Relaxed structures from a DFT study of Ag at the coincidence interface of Cu(111) with Ta-terminated WC-type TaN(0001)

They can include metastable forms and reference structures, such as a clean host or a free molecule. Learned potentials proposed many of the starting structures, and made any amorphous part.

A periodic cell (Cu84N27Ta36), relaxed in r2SCAN with the first 30 atoms held:
147
Lattice="7.5849 4.3791 0 -7.5849 4.3791 0 0 0 25.7241" pbc="T T T"
N 2.486 1.462 21.23
N -0.05 2.927 21.23
N 5.007 2.927 21.23
N -2.579 4.377 21.23
N 2.478 4.377 21.23
N 7.535 4.377 21.23
N -0.042 5.841 21.23
N 5.015 5.841 21.23
N 2.478 7.306 21.23
Ta -0.865 1.463 22.699
Ta -3.431 2.9 22.699
Ta 1.626 2.899 22.699
Ta -5.96 4.403 22.699
Ta -0.904 4.404 22.699
Ta 4.153 4.404 22.699
Ta -3.393 5.842 22.699
Ta 1.664 5.842 22.699
Ta -0.902 7.279 22.699
Cu -1.906 1.466 25.014
Cu 0.795 1.462 24.975
Cu -5.442 3.501 25.014
Cu -0.385 3.5 25.014
Cu 4.672 3.501 25.014
Cu -2.908 3.8 25.014
Cu 2.149 3.8 25.014
Cu -4.434 5.844 25.014
Cu -1.733 5.841 24.975
Cu 0.622 5.845 25.014
Cu 3.324 5.841 24.975
Cu -0.38 8.179 25.014
Cu -0.482 0.771 1.367
Cu -4.22 2.916 1.366
Cu -1.732 2.923 1.36
Cu 0.836 2.916 1.366
Cu 3.325 2.922 1.36
Cu -5.549 5.081 1.368
Cu -3.011 5.15 1.367
Cu -0.493 5.081 1.368
Cu 2.046 5.15 1.366
Cu 4.564 5.081 1.368
Cu -1.692 7.295 1.367
Cu 0.796 7.302 1.36
Cu -2.992 2.186 3.432
Cu -0.464 2.2 3.432
Cu 2.065 2.186 3.432
Cu -6.797 4.381 3.433
Cu -4.261 4.382 3.428
Cu -1.741 4.381 3.433
Cu 0.796 4.382 3.428
Cu 3.316 4.381 3.433
Cu 5.853 4.382 3.428
Cu -2.993 6.579 3.432
Cu -0.463 6.565 3.432
Cu 2.064 6.579 3.432
Cu -1.727 1.464 5.495
Cu 0.798 1.463 5.495
Cu -5.524 3.655 5.495
Cu -2.996 3.65 5.496
Cu -0.468 3.655 5.495
Cu 2.06 3.65 5.496
Cu 4.589 3.655 5.495
Cu -4.256 5.843 5.495
Cu -1.73 5.842 5.495
Cu 0.801 5.843 5.495
Cu 3.327 5.842 5.495
Cu -0.468 8.029 5.496
Cu -0.461 0.727 7.559
Cu -4.265 2.924 7.559
Cu -1.729 2.924 7.563
Cu 0.791 2.924 7.559
Cu 3.327 2.924 7.563
Cu -5.516 5.12 7.558
Cu -2.989 5.106 7.559
Cu -0.459 5.12 7.558
Cu 2.067 5.106 7.559
Cu 4.598 5.12 7.558
Cu -1.737 7.303 7.559
Cu 0.799 7.303 7.563
Cu -3.019 2.225 9.624
Cu -0.479 2.156 9.624
Cu 2.038 2.225 9.624
Cu -6.745 4.389 9.624
Cu -4.257 4.383 9.631
Cu -1.689 4.389 9.624
Cu 0.8 4.383 9.631
Cu 3.368 4.389 9.623
Cu 5.856 4.383 9.631
Cu -3.008 6.535 9.624
Cu 2.049 6.535 9.624
Cu -0.49 6.604 9.624
Cu -1.902 1.459 11.7
Cu 0.799 1.464 11.741
Cu -5.43 3.506 11.701
Cu -0.374 3.506 11.701
Cu 4.682 3.506 11.701
Cu -2.907 3.803 11.701
Cu 2.15 3.803 11.701
Cu -4.43 5.838 11.7
Cu -1.729 5.844 11.741
Cu 0.627 5.838 11.7
Cu 3.327 5.843 11.741
Cu -0.378 8.182 11.701
Ta -0.864 1.461 14.015
Ta -3.432 2.899 14.016
Ta 1.625 2.9 14.015
Ta -5.96 4.404 14.016
Ta -0.903 4.404 14.016
Ta 4.154 4.404 14.016
Ta -3.392 5.84 14.015
Ta 1.664 5.84 14.015
Ta -0.903 7.279 14.016
N 2.486 1.462 15.485
N -0.051 2.927 15.485
N 5.006 2.927 15.485
N -2.579 4.377 15.485
N 2.478 4.377 15.485
N 7.534 4.377 15.485
N -0.042 5.841 15.485
N 5.014 5.841 15.485
N 2.478 7.306 15.485
Ta -0.891 1.462 16.909
Ta -3.418 2.922 16.909
Ta 1.638 2.922 16.909
Ta -5.946 4.381 16.909
Ta -0.89 4.381 16.909
Ta 4.167 4.381 16.909
Ta -3.419 5.841 16.909
Ta 1.638 5.841 16.909
Ta -0.89 7.301 16.909
N 2.481 1.462 18.357
N -0.048 2.922 18.357
N 5.009 2.922 18.357
N -2.576 4.381 18.357
N 2.481 4.381 18.357
N 7.537 4.381 18.357
N -0.047 5.841 18.357
N 5.01 5.841 18.357
N 2.481 7.301 18.357
Ta -0.89 1.462 19.805
Ta -3.418 2.922 19.805
Ta 1.638 2.922 19.805
Ta -5.946 4.381 19.805
Ta -0.89 4.381 19.805
Ta 4.167 4.381 19.805
Ta -3.419 5.841 19.805
Ta 1.638 5.841 19.805
Ta -0.89 7.301 19.805

A slab (AgCu84N27Ta36), relaxed in r2SCAN with the first 30 atoms held:
148
Lattice="7.5849 4.3791 0 -7.5849 4.3791 0 0 0 36.35" pbc="T T F"
N 2.486 1.462 13.709
N -0.051 2.927 13.709
N 5.006 2.927 13.709
N -2.579 4.377 13.709
N 2.478 4.377 13.709
N 7.534 4.377 13.709
N -0.042 5.842 13.709
N 5.014 5.842 13.709
N 2.478 7.306 13.709
Ta -0.865 1.463 15.178
Ta -3.431 2.9 15.178
Ta 1.625 2.899 15.178
Ta -5.961 4.404 15.178
Ta -0.904 4.404 15.178
Ta 4.153 4.404 15.178
Ta -3.393 5.842 15.178
Ta 1.663 5.842 15.178
Ta -0.903 7.279 15.178
Cu -1.906 1.466 17.493
Cu 0.795 1.462 17.453
Cu -5.442 3.501 17.493
Cu -0.385 3.501 17.493
Cu 4.671 3.501 17.493
Cu -2.908 3.8 17.493
Cu 2.148 3.8 17.493
Cu -4.435 5.845 17.493
Cu -1.733 5.841 17.453
Cu 0.622 5.845 17.493
Cu 3.323 5.841 17.453
Cu -0.38 8.179 17.493
Ag 7.537 4.383 4.294
Ta -0.908 1.493 6.495
Ta -3.419 2.922 6.505
Ta 1.641 2.928 6.493
Ta -5.913 4.382 6.495
Ta -0.89 4.382 6.505
Ta 4.16 4.382 6.493
Ta -3.419 5.842 6.505
Ta 1.641 5.836 6.493
Ta -0.908 7.272 6.494
N 2.485 1.467 7.97
N -0.047 2.929 7.97
N 5.003 2.92 7.97
N -2.576 4.382 7.975
N 2.481 4.382 7.963
N 7.537 4.382 7.953
N -0.047 5.836 7.97
N 5.003 5.844 7.97
N 2.485 7.298 7.97
Ta -0.889 1.461 9.383
Ta -3.419 2.922 9.391
Ta 1.638 2.922 9.385
Ta -5.949 4.382 9.383
Ta -0.89 4.382 9.391
Ta 4.167 4.382 9.385
Ta -3.419 5.841 9.391
Ta 1.638 5.842 9.385
Ta -0.889 7.303 9.383
N 2.48 1.462 10.837
N -0.047 2.921 10.837
N 5.009 2.923 10.837
N -2.576 4.382 10.84
N 2.481 4.382 10.836
N 7.537 4.382 10.834
N -0.047 5.843 10.837
N 5.01 5.841 10.837
N 2.48 7.302 10.837
Ta -0.891 1.462 12.283
Ta -3.419 2.922 12.285
Ta 1.638 2.922 12.284
Ta -5.947 4.381 12.283
Ta -0.89 4.381 12.285
Ta 4.166 4.381 12.284
Ta -3.419 5.841 12.285
Ta 1.638 5.841 12.284
Ta -0.89 7.302 12.283
Cu -0.482 0.77 19.571
Cu -4.22 2.916 19.571
Cu -1.732 2.923 19.564
Cu 0.836 2.916 19.571
Cu 3.325 2.923 19.564
Cu -5.549 5.081 19.571
Cu -3.01 5.149 19.571
Cu -0.492 5.081 19.571
Cu 2.046 5.149 19.571
Cu 4.565 5.081 19.571
Cu -1.692 7.295 19.571
Cu 0.797 7.302 19.564
Cu -2.991 2.186 21.637
Cu -0.464 2.199 21.637
Cu 2.066 2.186 21.637
Cu -6.797 4.38 21.637
Cu -4.26 4.383 21.633
Cu -1.74 4.38 21.637
Cu 0.796 4.383 21.633
Cu 3.317 4.38 21.637
Cu 5.853 4.383 21.633
Cu -2.992 6.578 21.636
Cu -0.463 6.565 21.637
Cu 2.065 6.578 21.637
Cu -1.73 1.462 23.701
Cu 0.797 1.462 23.7
Cu -5.523 3.653 23.702
Cu -2.996 3.651 23.702
Cu -0.467 3.653 23.702
Cu 2.06 3.651 23.702
Cu 4.59 3.653 23.702
Cu -4.258 5.841 23.701
Cu -1.731 5.841 23.7
Cu 0.799 5.841 23.701
Cu 3.326 5.841 23.7
Cu -0.468 8.03 23.702
Cu -0.465 0.733 25.766
Cu -4.258 2.923 25.767
Cu -1.729 2.922 25.766
Cu 0.799 2.923 25.767
Cu 3.327 2.922 25.766
Cu -5.522 5.112 25.766
Cu -2.993 5.112 25.766
Cu -0.465 5.113 25.766
Cu 2.063 5.112 25.766
Cu 4.591 5.112 25.766
Cu -1.73 7.302 25.767
Cu 0.799 7.302 25.766
Cu -2.99 2.195 27.826
Cu -0.461 2.194 27.826
Cu 2.066 2.195 27.826
Cu -6.782 4.384 27.825
Cu -4.254 4.385 27.825
Cu -1.726 4.384 27.825
Cu 0.802 4.385 27.825
Cu 3.331 4.384 27.825
Cu 5.859 4.385 27.825
Cu -2.99 6.573 27.826
Cu -0.462 6.574 27.826
Cu 2.067 6.573 27.826
Cu -1.726 1.464 29.866
Cu 0.802 1.464 29.867
Cu -5.519 3.654 29.866
Cu -2.991 3.654 29.866
Cu -0.462 3.654 29.866
Cu 2.065 3.654 29.866
Cu 4.594 3.654 29.866
Cu -4.255 5.843 29.866
Cu -1.726 5.843 29.867
Cu 0.802 5.843 29.866
Cu 3.33 5.843 29.867
Cu -0.463 8.033 29.866

A slab (AgCu83N27Ta36), relaxed in r2SCAN with the first 30 atoms held:
147
Lattice="7.5849 4.3791 0 -7.5849 4.3791 0 0 0 36.35" pbc="T T F"
N 2.486 1.462 13.709
N -0.051 2.927 13.709
N 5.006 2.927 13.709
N -2.579 4.377 13.709
N 2.478 4.377 13.709
N 7.534 4.377 13.709
N -0.042 5.842 13.709
N 5.014 5.842 13.709
N 2.478 7.306 13.709
Ta -0.865 1.463 15.178
Ta -3.431 2.9 15.178
Ta 1.625 2.899 15.178
Ta -5.961 4.404 15.178
Ta -0.904 4.404 15.178
Ta 4.153 4.404 15.178
Ta -3.393 5.842 15.178
Ta 1.663 5.842 15.178
Ta -0.903 7.279 15.178
Cu -1.906 1.466 17.493
Cu 0.795 1.462 17.453
Cu -5.442 3.501 17.493
Cu -0.385 3.501 17.493
Cu 4.671 3.501 17.493
Cu -2.908 3.8 17.493
Cu 2.148 3.8 17.493
Cu -4.435 5.845 17.493
Cu -1.733 5.841 17.453
Cu 0.622 5.845 17.493
Cu 3.323 5.841 17.453
Cu -0.38 8.179 17.493
Ta -0.89 1.462 6.5
Ta -3.419 2.922 6.5
Ta 1.638 2.922 6.5
Ta -5.947 4.382 6.5
Ta -0.89 4.382 6.5
Ta 4.166 4.382 6.5
Ta -3.419 5.841 6.5
Ta 1.638 5.841 6.5
Ta -0.89 7.301 6.5
N 2.481 1.462 7.971
N -0.048 2.922 7.971
N 5.009 2.922 7.971
N -2.576 4.382 7.971
N 2.48 4.382 7.971
N 7.537 4.382 7.971
N -0.048 5.842 7.971
N 5.009 5.842 7.971
N 2.48 7.301 7.971
Ta -0.891 1.462 9.386
Ta -3.419 2.922 9.386
Ta 1.638 2.922 9.386
Ta -5.947 4.382 9.386
Ta -0.89 4.382 9.386
Ta 4.166 4.382 9.386
Ta -3.419 5.841 9.386
Ta 1.638 5.841 9.386
Ta -0.89 7.301 9.386
N 2.481 1.462 10.837
N -0.048 2.922 10.837
N 5.009 2.922 10.837
N -2.576 4.382 10.837
N 2.48 4.381 10.837
N 7.537 4.381 10.837
N -0.047 5.842 10.837
N 5.009 5.841 10.837
N 2.48 7.301 10.837
Ta -0.891 1.462 12.284
Ta -3.419 2.922 12.284
Ta 1.638 2.922 12.284
Ta -5.947 4.381 12.284
Ta -0.89 4.381 12.284
Ta 4.166 4.381 12.284
Ta -3.419 5.841 12.284
Ta 1.638 5.841 12.284
Ta -0.89 7.301 12.284
Cu -0.482 0.775 19.57
Cu -4.22 2.919 19.572
Cu -1.733 2.927 19.565
Cu 0.836 2.921 19.57
Cu 3.325 2.927 19.562
Cu -5.55 5.084 19.57
Cu -0.494 5.086 19.573
Cu 4.565 5.086 19.573
Cu -3.011 5.154 19.57
Cu 2.046 5.153 19.57
Cu -1.692 7.3 19.572
Cu 0.796 7.305 19.565
Cu -2.992 2.194 21.643
Cu -0.466 2.208 21.635
Cu 2.065 2.193 21.633
Cu -6.797 4.386 21.636
Cu -4.262 4.389 21.631
Cu -1.745 4.39 21.639
Cu 0.794 4.391 21.631
Cu 3.317 4.388 21.636
Cu 5.856 4.393 21.634
Cu -2.992 6.587 21.635
Cu -0.464 6.573 21.643
Cu 2.063 6.582 21.638
Cu -1.727 1.476 23.708
Cu 0.795 1.472 23.694
Cu -5.525 3.654 23.696
Cu -3.002 3.664 23.709
Cu -0.477 3.669 23.696
Cu 2.059 3.663 23.695
Cu 4.597 3.669 23.695
Cu 0.796 5.847 23.709
Cu 3.325 5.847 23.708
Cu -4.258 5.851 23.695
Cu -1.736 5.855 23.707
Cu -0.465 8.043 23.709
Cu 0.77 2.952 25.735
Cu 3.354 2.952 25.734
Cu -5.523 5.095 25.735
Cu -0.46 0.751 25.782
Cu -4.26 2.927 25.775
Cu -1.739 2.942 25.774
Cu -3.001 5.13 25.782
Cu -0.475 5.131 25.774
Cu 2.062 5.118 25.782
Cu 4.599 5.131 25.774
Cu -1.722 7.321 25.775
Cu 0.798 7.305 25.774
Cu -2.991 2.211 27.847
Cu -1.725 4.399 27.846
Cu 5.855 4.399 27.845
Cu -0.463 6.59 27.847
Cu 2.066 6.593 27.846
Cu -0.516 2.208 27.853
Ag 2.065 2.211 27.87
Cu -6.813 4.355 27.852
Cu -4.226 4.355 27.852
Cu 0.777 4.449 27.852
Cu 3.354 4.448 27.852
Cu -2.937 6.587 27.853
Cu -1.74 1.474 29.904
Cu -5.52 3.682 29.896
Cu -2.98 3.665 29.903
Cu -0.455 3.666 29.896
Cu 4.584 3.666 29.896
Cu -1.717 5.853 29.904
Cu 0.801 5.875 29.903
Cu 3.328 5.875 29.904
Cu -0.477 8.045 29.903
Cu 0.763 1.46 29.983
Cu 2.064 3.715 29.981
Cu -4.219 5.839 29.982

A slab (AgCu83N27Ta36), relaxed in r2SCAN with the first 30 atoms held:
147
Lattice="7.5849 4.3791 0 -7.5849 4.3791 0 0 0 36.35" pbc="T T F"
N 2.486 1.462 13.709
N -0.051 2.927 13.709
N 5.006 2.927 13.709
N -2.579 4.377 13.709
N 2.478 4.377 13.709
N 7.534 4.377 13.709
N -0.042 5.842 13.709
N 5.014 5.842 13.709
N 2.478 7.306 13.709
Ta -0.865 1.463 15.178
Ta -3.431 2.9 15.178
Ta 1.625 2.899 15.178
Ta -5.961 4.404 15.178
Ta -0.904 4.404 15.178
Ta 4.153 4.404 15.178
Ta -3.393 5.842 15.178
Ta 1.663 5.842 15.178
Ta -0.903 7.279 15.178
Cu -1.906 1.466 17.493
Cu 0.795 1.462 17.453
Cu -5.442 3.501 17.493
Cu -0.385 3.501 17.493
Cu 4.671 3.501 17.493
Cu -2.908 3.8 17.493
Cu 2.148 3.8 17.493
Cu -4.435 5.845 17.493
Cu -1.733 5.841 17.453
Cu 0.622 5.845 17.493
Cu 3.323 5.841 17.453
Cu -0.38 8.179 17.493
Ta -0.89 1.462 6.5
Ta -3.419 2.922 6.5
Ta 1.638 2.922 6.5
Ta -5.947 4.382 6.5
Ta -0.89 4.381 6.5
Ta 4.166 4.382 6.5
Ta -3.419 5.841 6.5
Ta 1.638 5.841 6.5
Ta -0.89 7.301 6.5
N 2.481 1.462 7.971
N -0.048 2.922 7.971
N 5.009 2.922 7.971
N -2.576 4.382 7.971
N 2.481 4.382 7.971
N 7.537 4.382 7.971
N -0.048 5.841 7.971
N 5.009 5.841 7.971
N 2.48 7.301 7.971
Ta -0.89 1.462 9.386
Ta -3.419 2.922 9.386
Ta 1.638 2.922 9.386
Ta -5.947 4.382 9.386
Ta -0.89 4.382 9.386
Ta 4.166 4.381 9.386
Ta -3.419 5.841 9.386
Ta 1.638 5.841 9.386
Ta -0.89 7.301 9.386
N 2.481 1.462 10.837
N -0.048 2.922 10.837
N 5.009 2.922 10.837
N -2.576 4.381 10.837
N 2.48 4.381 10.837
N 7.537 4.381 10.837
N -0.047 5.841 10.837
N 5.009 5.841 10.837
N 2.481 7.301 10.837
Ta -0.891 1.462 12.284
Ta -3.419 2.922 12.284
Ta 1.638 2.922 12.284
Ta -5.947 4.381 12.284
Ta -0.89 4.381 12.284
Ta 4.166 4.381 12.284
Ta -3.419 5.841 12.284
Ta 1.638 5.841 12.284
Ta -0.89 7.301 12.284
Cu -0.482 0.771 19.571
Cu -4.22 2.917 19.57
Cu -1.731 2.923 19.563
Cu 0.837 2.917 19.571
Cu 3.325 2.923 19.564
Cu -5.548 5.082 19.571
Cu -0.491 5.081 19.572
Cu 4.565 5.081 19.571
Cu -3.01 5.15 19.57
Cu 2.047 5.15 19.571
Cu -1.691 7.296 19.57
Cu 0.797 7.303 19.563
Cu -2.991 2.187 21.636
Cu -0.464 2.2 21.637
Cu 2.066 2.188 21.638
Cu -6.796 4.382 21.637
Cu -4.259 4.385 21.632
Cu -1.738 4.38 21.637
Cu 0.798 4.384 21.634
Cu 3.317 4.381 21.638
Cu 5.853 4.383 21.632
Cu -2.99 6.579 21.636
Cu -0.461 6.566 21.636
Cu 2.065 6.581 21.636
Cu -1.731 1.462 23.699
Cu 0.798 1.466 23.7
Cu -5.522 3.658 23.7
Cu -2.995 3.653 23.698
Cu -0.464 3.654 23.703
Cu 2.061 3.653 23.708
Cu 4.589 3.654 23.703
Cu -4.256 5.845 23.701
Cu -1.727 5.842 23.698
Cu 0.802 5.842 23.701
Cu 3.325 5.842 23.7
Cu -0.467 8.032 23.698
Cu -0.464 0.736 25.761
Cu -4.257 2.925 25.761
Cu -1.727 2.924 25.761
Cu 0.803 2.926 25.777
Cu 3.328 2.926 25.776
Cu -5.52 5.119 25.766
Cu -2.991 5.115 25.761
Cu -0.46 5.113 25.766
Cu 2.065 5.113 25.776
Cu 4.59 5.113 25.766
Cu -1.728 7.303 25.761
Cu 0.802 7.304 25.76
Cu -2.985 2.198 27.814
Cu -0.457 2.198 27.825
Cu 2.069 2.196 27.845
Cu -6.78 4.384 27.814
Cu -4.253 4.384 27.813
Cu -1.726 4.388 27.814
Cu 0.804 4.388 27.845
Cu 3.334 4.387 27.845
Cu 5.863 4.389 27.814
Cu -2.99 6.577 27.824
Cu -0.462 6.577 27.814
Cu 2.069 6.574 27.825
Cu 0.774 1.418 29.87
Cu -1.727 1.465 29.863
Cu -5.517 3.66 29.862
Cu -2.989 3.656 29.861
Cu -0.517 3.654 29.869
Cu 4.655 3.654 29.868
Cu -4.222 5.797 29.869
Cu -1.722 5.844 29.863
Cu 0.777 5.897 29.869
Cu 3.36 5.897 29.87
Cu -0.46 8.036 29.861
Ag 2.07 3.658 30.171

A slab (Cu84N27Ta36), relaxed in r2SCAN with the first 30 atoms held:
147
Lattice="7.5849 4.3791 0 -7.5849 4.3791 0 0 0 36.35" pbc="T T F"
N 2.486 1.462 13.709
N -0.051 2.927 13.709
N 5.006 2.927 13.709
N -2.579 4.377 13.709
N 2.478 4.377 13.709
N 7.534 4.377 13.709
N -0.042 5.842 13.709
N 5.014 5.842 13.709
N 2.478 7.306 13.709
Ta -0.865 1.463 15.178
Ta -3.431 2.9 15.178
Ta 1.625 2.899 15.178
Ta -5.961 4.404 15.178
Ta -0.904 4.404 15.178
Ta 4.153 4.404 15.178
Ta -3.393 5.842 15.178
Ta 1.663 5.842 15.178
Ta -0.903 7.279 15.178
Cu -1.906 1.466 17.493
Cu 0.795 1.462 17.453
Cu -5.442 3.501 17.493
Cu -0.385 3.501 17.493
Cu 4.671 3.501 17.493
Cu -2.908 3.8 17.493
Cu 2.148 3.8 17.493
Cu -4.435 5.845 17.493
Cu -1.733 5.841 17.453
Cu 0.622 5.845 17.493
Cu 3.323 5.841 17.453
Cu -0.38 8.179 17.493
Ta -0.89 1.462 6.5
Ta -3.419 2.922 6.5
Ta 1.638 2.922 6.499
Ta -5.947 4.382 6.5
Ta -0.89 4.382 6.5
Ta 4.166 4.382 6.499
Ta -3.419 5.842 6.5
Ta 1.638 5.841 6.499
Ta -0.891 7.301 6.5
N 2.48 1.462 7.971
N -0.048 2.922 7.971
N 5.009 2.922 7.971
N -2.576 4.382 7.971
N 2.48 4.382 7.971
N 7.537 4.382 7.971
N -0.048 5.842 7.971
N 5.009 5.841 7.971
N 2.48 7.301 7.971
Ta -0.891 1.462 9.386
Ta -3.419 2.922 9.386
Ta 1.638 2.922 9.386
Ta -5.947 4.382 9.386
Ta -0.89 4.382 9.386
Ta 4.166 4.382 9.386
Ta -3.419 5.841 9.386
Ta 1.638 5.841 9.386
Ta -0.89 7.301 9.386
N 2.481 1.462 10.837
N -0.048 2.922 10.837
N 5.009 2.922 10.837
N -2.576 4.382 10.837
N 2.48 4.381 10.837
N 7.537 4.382 10.837
N -0.047 5.842 10.837
N 5.009 5.841 10.837
N 2.48 7.301 10.837
Ta -0.891 1.462 12.284
Ta -3.419 2.922 12.284
Ta 1.638 2.922 12.284
Ta -5.947 4.381 12.284
Ta -0.89 4.381 12.284
Ta 4.166 4.381 12.284
Ta -3.419 5.841 12.284
Ta 1.638 5.841 12.284
Ta -0.89 7.301 12.284
Cu -0.482 0.771 19.57
Cu -4.22 2.917 19.57
Cu -1.731 2.923 19.562
Cu 0.837 2.917 19.57
Cu 3.325 2.924 19.562
Cu -5.548 5.082 19.57
Cu -0.492 5.082 19.57
Cu 4.565 5.082 19.57
Cu -3.01 5.15 19.569
Cu 2.047 5.15 19.57
Cu -1.691 7.296 19.57
Cu 0.797 7.303 19.562
Cu -2.99 2.187 21.635
Cu -0.463 2.201 21.634
Cu 2.066 2.187 21.635
Cu -6.796 4.381 21.635
Cu -4.259 4.384 21.631
Cu -1.739 4.381 21.635
Cu 0.797 4.384 21.631
Cu 3.317 4.381 21.635
Cu 5.854 4.384 21.631
Cu -2.991 6.58 21.634
Cu -0.462 6.567 21.635
Cu 2.065 6.58 21.634
Cu -1.729 1.464 23.698
Cu 0.798 1.464 23.697
Cu -5.522 3.655 23.699
Cu -2.995 3.653 23.699
Cu -0.466 3.655 23.699
Cu 2.061 3.653 23.699
Cu 4.591 3.655 23.699
Cu -4.257 5.843 23.698
Cu -1.73 5.843 23.697
Cu 0.8 5.843 23.698
Cu 3.327 5.843 23.697
Cu -0.467 8.032 23.699
Cu -0.464 0.736 25.762
Cu -4.257 2.925 25.763
Cu -1.728 2.925 25.762
Cu 0.8 2.925 25.763
Cu 3.328 2.925 25.762
Cu -5.521 5.115 25.762
Cu -2.992 5.115 25.762
Cu -0.464 5.115 25.762
Cu 2.064 5.115 25.762
Cu 4.592 5.115 25.762
Cu -1.728 7.304 25.763
Cu 0.8 7.304 25.762
Cu -2.989 2.198 27.821
Cu -0.46 2.197 27.821
Cu 2.068 2.198 27.821
Cu -6.781 4.387 27.821
Cu -4.253 4.388 27.82
Cu -1.724 4.387 27.821
Cu 0.804 4.388 27.82
Cu 3.332 4.387 27.821
Cu 5.86 4.388 27.82
Cu -2.988 6.577 27.821
Cu -0.461 6.577 27.821
Cu 2.068 6.577 27.821
Cu -1.725 1.468 29.861
Cu 0.803 1.467 29.862
Cu -5.517 3.657 29.861
Cu -2.99 3.657 29.861
Cu -0.461 3.657 29.861
Cu 2.067 3.657 29.861
Cu 4.596 3.657 29.861
Cu -4.253 5.847 29.861
Cu -1.725 5.846 29.862
Cu 0.803 5.847 29.861
Cu 3.332 5.846 29.862
Cu -0.461 8.036 29.861
